Relaxed structures: Fm-3m RbI(110) on R-3m RbLaO2(10-14)

3 cells of RbI(110) on 4 of RbLaO2(10-14), with [001] along [1-210]; the film is strained by +1.8% and +0.3% in the plane and −0.4% along its normal. The learned potential PET-MAD placed the film on the substrate, for up to three pairs of terminations. DFT then relaxed up to 6 Å on each side of the interface, with the rest of the substrate held and the rest of the film rigid, and the same atoms of each slab alone.

The interface (21 I, 28 La, 56 O and 49 Rb atoms), relaxed in r2SCAN+rVV10:
154
Lattice="7.4447 0 0 0 15.5688 0 0 0 48" pbc="T T F"
Rb 0.004 4.903 6.525
Rb 3.726 4.903 6.525
Rb 0.004 12.687 6.525
Rb 3.726 12.687 6.525
O 1.86 7.276 6.727
O 5.582 7.276 6.727
O 1.86 15.06 6.727
O 5.582 15.06 6.727
La 3.721 0.943 6.843
La 7.443 0.943 6.843
La 3.721 8.727 6.843
La 7.443 8.727 6.843
O 1.861 2.611 7.025
O 5.583 2.611 7.025
O 1.861 10.395 7.025
O 5.583 10.395 7.025
O 0.003 1.218 9.167
O 3.725 1.218 9.167
O 0.003 9.002 9.167
O 3.725 9.002 9.167
La 1.858 2.841 9.394
La 5.581 2.841 9.394
La 1.858 10.625 9.394
La 5.581 10.625 9.394
Rb 1.865 6.656 9.461
Rb 5.587 6.656 9.461
Rb 1.865 14.44 9.461
Rb 5.587 14.44 9.461
O 0 4.396 9.672
O 3.722 4.396 9.672
O 0 12.181 9.672
O 3.722 12.181 9.672
O 1.861 2.97 11.885
O 5.583 2.97 11.885
O 1.861 10.754 11.885
O 5.583 10.754 11.885
Rb 0 0.664 12.123
Rb 3.722 0.664 12.123
La 0 4.557 12.123
La 3.722 4.557 12.123
Rb 0 8.449 12.123
Rb 3.722 8.449 12.123
La 0 12.341 12.123
La 3.722 12.341 12.123
O 1.861 6.144 12.361
O 5.583 6.144 12.361
O 1.861 13.928 12.361
O 5.583 13.928 12.361
O 0 4.75 14.572
O 3.722 4.75 14.572
O 0 12.534 14.572
O 3.722 12.534 14.572
Rb 1.861 2.445 14.81
Rb 5.583 2.445 14.81
La 1.861 6.337 14.81
La 5.583 6.337 14.81
Rb 1.861 10.229 14.81
Rb 5.583 10.229 14.81
La 1.861 14.121 14.81
La 5.583 14.121 14.81
O 0 0.139 15.048
O 3.722 0.139 15.048
O 0 7.923 15.048
O 3.722 7.923 15.048
O 1.861 6.53 17.26
O 5.583 6.53 17.26
O 1.861 14.314 17.26
O 5.583 14.314 17.26
La 0 0.332 17.498
La 3.722 0.332 17.498
Rb 0 4.224 17.498
Rb 3.722 4.224 17.498
La 0 8.117 17.498
La 3.722 8.117 17.498
Rb 0 12.009 17.498
Rb 3.722 12.009 17.498
O 1.861 1.919 17.736
O 5.583 1.919 17.736
O 1.861 9.703 17.736
O 5.583 9.703 17.736
O 3.734 0.513 19.96
O 7.433 0.513 19.96
O 0 8.306 19.968
O 3.723 8.306 19.968
Rb 5.585 5.996 20.063
Rb 5.585 13.77 20.1
La 1.861 2.069 20.226
La 5.583 2.095 20.178
Rb 1.862 6.029 20.242
La 5.583 9.873 20.2
La 1.861 9.832 20.264
Rb 1.862 13.812 20.252
O 0.035 3.703 20.455
O 3.688 3.703 20.456
O 0.061 11.486 20.505
O 3.661 11.486 20.506
O 5.584 2.32 22.546
O 5.584 10.109 22.518
O 1.861 2.307 22.623
O 5.583 5.417 22.663
O 5.583 13.156 22.739
La 3.764 3.942 22.782
La 7.404 3.942 22.782
O 1.861 10.047 22.765
La 3.759 11.718 22.825
La 7.408 11.719 22.824
Rb 3.821 0.041 22.991
Rb 7.346 0.042 22.993
Rb 3.823 7.746 23.075
Rb 7.342 7.746 23.077
O 1.861 5.357 23.233
O 1.861 13.17 23.275
Rb 1.856 9.739 25.883
Rb 1.859 14.421 25.895
Rb 1.86 4.529 26.043
I 5.578 9.7 25.999
I 5.582 4.37 26.077
I 5.581 14.74 26.15
I 1.857 1.75 28.445
Rb 5.579 1.788 28.55
Rb 5.578 7.031 28.519
I 1.855 7.123 28.47
I 1.854 12.117 28.578
Rb 5.577 12.187 28.604
Rb 1.854 4.402 31.117
I 5.577 4.402 31.117
Rb 1.854 9.591 31.117
I 5.577 9.591 31.117
Rb 1.854 14.781 31.117
I 5.577 14.781 31.117
I 1.854 1.807 33.694
Rb 5.577 1.807 33.694
I 1.854 6.996 33.694
Rb 5.577 6.996 33.694
I 1.854 12.186 33.694
Rb 5.577 12.186 33.694
Rb 1.854 4.402 36.271
I 5.577 4.402 36.271
Rb 1.854 9.591 36.271
I 5.577 9.591 36.271
Rb 1.854 14.781 36.271
I 5.577 14.781 36.271
I 1.857 1.808 38.895
Rb 5.584 1.809 38.891
I 1.857 6.997 38.895
Rb 5.584 6.998 38.891
I 1.857 12.187 38.895
Rb 5.584 12.188 38.891
Rb 1.855 4.396 41.319
Rb 1.855 9.586 41.319
Rb 1.855 14.775 41.319
I 5.574 4.414 41.398
I 5.574 9.604 41.398
I 5.574 14.793 41.398

The strained slab of Fm-3m RbI(110) alone (21 I and 21 Rb atoms), relaxed in r2SCAN+rVV10:
42
Lattice="7.4447 0 0 0 15.5688 0 0 0 28.8" pbc="T T F"
I 5.55 4.431 6.698
I 5.543 9.61 6.696
I 5.607 14.804 6.7
Rb 1.82 4.424 6.772
Rb 1.829 9.606 6.772
Rb 1.881 14.803 6.778
I 1.856 1.831 9.208
Rb 5.581 1.822 9.201
I 1.839 7.019 9.207
Rb 5.563 7.011 9.202
I 1.849 12.204 9.204
Rb 5.569 12.198 9.202
Rb 1.849 4.417 11.823
I 5.572 4.417 11.823
Rb 1.849 9.607 11.823
I 5.572 9.607 11.823
Rb 1.849 14.796 11.823
I 5.572 14.796 11.823
I 1.849 1.822 14.4
Rb 5.572 1.822 14.4
I 1.849 7.012 14.4
Rb 5.572 7.012 14.4
I 1.849 12.201 14.4
Rb 5.572 12.201 14.4
Rb 1.849 4.417 16.977
I 5.572 4.417 16.977
Rb 1.849 9.607 16.977
I 5.572 9.607 16.977
Rb 1.849 14.796 16.977
I 5.572 14.796 16.977
I 1.852 1.823 19.602
Rb 5.579 1.824 19.597
I 1.852 7.013 19.602
Rb 5.579 7.014 19.597
I 1.852 12.202 19.602
Rb 5.579 12.203 19.597
Rb 1.85 4.412 22.025
Rb 1.85 9.601 22.025
Rb 1.85 14.791 22.025
I 5.569 4.429 22.104
I 5.569 9.619 22.104
I 5.569 14.809 22.104
